Relaxed crystal structures

Ag2BeGeS4 (I-42m), relaxed in r2SCAN+rVV10:
{"group": "I-42m", "cell": {"a": 5.038, "c": 12.271}, "sites": [["Ag", "4d", 0, 0.5, 0.25], ["Be", "2a", 0, 0, 0], ["Ge", "2b", 0, 0, 0.5], ["S", "8i", 0.2408, 0.2408, 0.1032]]}
